Relaxed crystal structures

WRuB4 (Pmma), relaxed in r2SCAN:
{"group": "Pmma", "cell": {"a": 7.503, "b": 2.896, "c": 5.051}, "sites": [["W", "2e", 0.25, 0, 0.1682], ["Ru", "2f", 0.25, 0.5, 0.6674], ["B", "4i", 0.0472, 0, 0.833], ["B", "4j", 0.0443, 0.5, 0.3341]]}

WRuB6 (Imm2), relaxed in r2SCAN:
{"group": "Imm2", "cell": {"a": 2.9, "b": 9.213, "c": 5.065}, "sites": [["W", "2a", 0, 0, 0], ["Ru", "2b", 0, 0.5, -0.0024], ["B", "4d", 0, 0.2481, -0.0021], ["B", "4d", 0, 0.1582, 0.3295], ["B", "4d", 0, 0.3352, 0.3371]]}

CrRuB4 (Pmma), relaxed in SCAN:
{"group": "Pmma", "cell": {"a": 7.192, "b": 2.821, "c": 4.921}, "sites": [["Cr", "2e", 0.25, 0, 0.1651], ["Ru", "2f", 0.25, 0.5, 0.6683], ["B", "4i", 0.0443, 0, 0.8361], ["B", "4j", 0.0532, 0.5, 0.3299]]}

ReRuOsB6 (Ama2), relaxed in r2SCAN:
{"group": "Ama2", "cell": {"a": 7.344, "b": 5.035, "c": 8.723}, "sites": [["Ru", "4b", 0.25, 0.3341, 0], ["Re", "4b", 0.25, 0.3319, 0.3331], ["Os", "4b", 0.25, 0.3346, 0.6658], ["B", "8c", 0.5503, 0.3333, -0.0003], ["B", "8c", 0.552, 0.3337, 0.3328], ["B", "8c", 0.551, 0.3328, 0.6664]]}

RuOs2B6 (Pmmn), relaxed in r2SCAN:
{"group": "Pmmn", "origin": 2, "cell": {"a": 4.671, "b": 8.617, "c": 4.062}, "sites": [["Ru", "2a", 0.25, 0.25, 0.1538], ["Os", "4e", 0.25, 0.5831, 0.1558], ["B", "4f", 0.0557, 0.25, 0.6364], ["B", "8g", 0.0551, 0.5833, 0.6392]]}

ReRuOsB6 (Ama2), relaxed in HSE06:
{"group": "Ama2", "cell": {"a": 7.304, "b": 5.018, "c": 8.689}, "sites": [["Ru", "4b", 0.25, 0.3339, 0], ["Re", "4b", 0.25, 0.3323, 0.3331], ["Os", "4b", 0.25, 0.3346, 0.6658], ["B", "8c", 0.5517, 0.3337, -0.0002], ["B", "8c", 0.5534, 0.3332, 0.333], ["B", "8c", 0.5524, 0.3327, 0.6661]]}

ReRuOsB6 (Pmn21), relaxed in r2SCAN:
{"group": "Pmn2_1", "cell": {"a": 4.636, "b": 4.069, "c": 8.662}, "sites": [["Ru", "2a", 0, 0.1464, 0], ["Re", "2a", 0, 0.1429, 0.3337], ["Os", "2a", 0, 0.1494, 0.6663], ["B", "4b", 0.1969, 0.6326, -0.0009], ["B", "4b", 0.1961, 0.6273, 0.3328], ["B", "4b", 0.1973, 0.6362, 0.6675]]}

ReRuOsB6 (P-3m1), relaxed in r2SCAN:
{"group": "P-3m1", "cell": {"a": 2.914, "c": 21.98}, "sites": [["Ru", "2d", "1/3", "2/3", 0.0817], ["Re", "2d", "1/3", "2/3", 0.7509], ["Os", "2d", "1/3", "2/3", 0.4174], ["B", "2d", "1/3", "2/3", 0.1821], ["B", "2d", "1/3", "2/3", 0.9823], ["B", "2d", "1/3", "2/3", 0.8511], ["B", "2d", "1/3", "2/3", 0.6507], ["B", "2d", "1/3", "2/3", 0.5179], ["B", "2d", "1/3", "2/3", 0.316]]}

ReRuOsB6 (Amm2), relaxed in r2SCAN:
{"group": "Amm2", "cell": {"a": 7.332, "b": 8.731, "c": 5.042}, "sites": [["Re", "4d", 0, 0.167, 0], ["Ru", "4e", 0.5, 0.1662, 0.3337], ["Os", "2a", 0, 0, 0.4992], ["Os", "2b", 0.5, 0, 0.832], ["B", "4c", 0.1981, 0, 0.834], ["B", "4c", 0.3017, 0, 0.4996], ["B", "8f", 0.1998, 0.1671, 0.3325], ["B", "8f", 0.3016, 0.1665, 0.9997]]}
